Relaxed structures: Fm-3m Cu(111) on P42/mnm MgF2(110)

11 cells of Cu(111) on 3 of MgF2(110), with [2-31] along [1-10]; the film is strained by +1.5% and −4.3% in the plane and +1.1% along its normal. The learned potential PET-MAD placed the film on the substrate, for up to three pairs of terminations. DFT then relaxed up to 6 Å on each side of the interface, with the rest of the substrate held and the rest of the film rigid, and the same atoms of each slab alone.

The strained slab of Fm-3m Cu(111) alone (Cu66), relaxed in r2SCAN+rVV10:
66
Lattice="0 6.4861 0 -9.08 0 0 0 0 24" pbc="T T F"
Cu -0.271 0.294 6.844
Cu -6.875 0.883 6.844
Cu -4.398 1.473 6.844
Cu -1.922 2.063 6.844
Cu -8.525 2.653 6.843
Cu -6.049 3.242 6.843
Cu -3.573 3.832 6.843
Cu -1.097 4.421 6.844
Cu -7.7 5.011 6.844
Cu -5.224 5.601 6.844
Cu -2.747 6.19 6.843
Cu -5.475 0.555 8.9
Cu -2.998 1.145 8.9
Cu -0.522 1.735 8.899
Cu -7.125 2.325 8.899
Cu -4.649 2.914 8.899
Cu -2.173 3.503 8.9
Cu -8.777 4.093 8.9
Cu -6.3 4.683 8.899
Cu -3.824 5.273 8.899
Cu -1.347 5.862 8.899
Cu -7.951 6.452 8.9
Cu -4.082 0.229 10.96
Cu -1.605 0.819 10.96
Cu -8.209 1.409 10.959
Cu -5.733 1.999 10.96
Cu -3.257 2.588 10.96
Cu -0.78 3.178 10.96
Cu -7.384 3.767 10.96
Cu -4.907 4.357 10.959
Cu -2.431 4.947 10.959
Cu -9.035 5.536 10.96
Cu -6.559 6.126 10.96
Cu -0.21 0.487 13.028
Cu -6.814 1.076 13.028
Cu -4.337 1.666 13.028
Cu -1.861 2.256 13.028
Cu -8.464 2.845 13.028
Cu -5.988 3.435 13.028
Cu -3.512 4.024 13.028
Cu -1.035 4.614 13.028
Cu -7.639 5.204 13.028
Cu -5.163 5.793 13.028
Cu -2.686 6.383 13.028
Cu -7.895 0.129 15.075
Cu -5.419 0.719 15.075
Cu -2.943 1.308 15.075
Cu -0.466 1.898 15.075
Cu -7.07 2.488 15.075
Cu -4.593 3.077 15.075
Cu -2.117 3.667 15.075
Cu -8.721 4.256 15.075
Cu -6.244 4.846 15.075
Cu -3.768 5.436 15.075
Cu -1.292 6.025 15.075
Cu -4.024 0.366 17.121
Cu -1.548 0.956 17.121
Cu -8.151 1.546 17.121
Cu -5.675 2.135 17.121
Cu -3.199 2.725 17.121
Cu -0.722 3.315 17.121
Cu -7.326 3.904 17.121
Cu -4.85 4.494 17.121
Cu -2.373 5.084 17.121
Cu -8.977 5.673 17.121
Cu -6.5 6.263 17.121
